Relaxed structures: CsBa2AsCl2

A uniaxial stress strained CsBa2AsCl2 along [11-20]. Positive strain is tensile. Indices refer to the conventional cell of the ordered crystal (P-6m2). The atoms and the rest of the lattice relaxed, so that the only stress is the imposed one.

CsBa2AsCl2 (P-6m2), +0.75% uniaxial strain along [11-20], relaxed in PBE (VASP):
{"group": "Amm2", "cell": {"a": 12.621, "b": 4.698, "c": 8.051}, "sites": [["As", "2a", 0, 0, 0.9991], ["Ba", "4c", 0.1473, 0, 0.334], ["Cl", "4c", 0.3224, 0, 0.6671], ["Cs", "2b", 0.5, 0, 0.3321]]}

CsBa2AsCl2 (P-6m2), +1.5% uniaxial strain along [11-20], relaxed in PBE (VASP):
{"group": "Amm2", "cell": {"a": 12.609, "b": 4.733, "c": 8.025}, "sites": [["As", "2a", 0, 0, 0.9983], ["Ba", "4c", 0.1473, 0, 0.3347], ["Cl", "4c", 0.3225, 0, 0.6675], ["Cs", "2b", 0.5, 0, 0.3307]]}

CsBa2AsCl2 (P-6m2), +2.25% uniaxial strain along [11-20], relaxed in PBE (VASP):
{"group": "Amm2", "cell": {"a": 12.597, "b": 4.768, "c": 7.998}, "sites": [["As", "2a", 0, 0, 0.9975], ["Ba", "4c", 0.1473, 0, 0.3355], ["Cl", "4c", 0.3225, 0, 0.6678], ["Cs", "2b", 0.5, 0, 0.3293]]}

CsBa2AsCl2 (P-6m2), +2.25% uniaxial strain along [11-20], other dimensions held, relaxed in PBE (VASP):
{"group": "Amm2", "cell": {"a": 12.633, "b": 4.768, "c": 8.077}, "sites": [["As", "2a", 0, 0, 0.9987], ["Ba", "4c", 0.1469, 0, 0.3353], ["Cl", "4c", 0.3223, 0, 0.667], ["Cs", "2b", 0.5, 0, 0.3301]]}
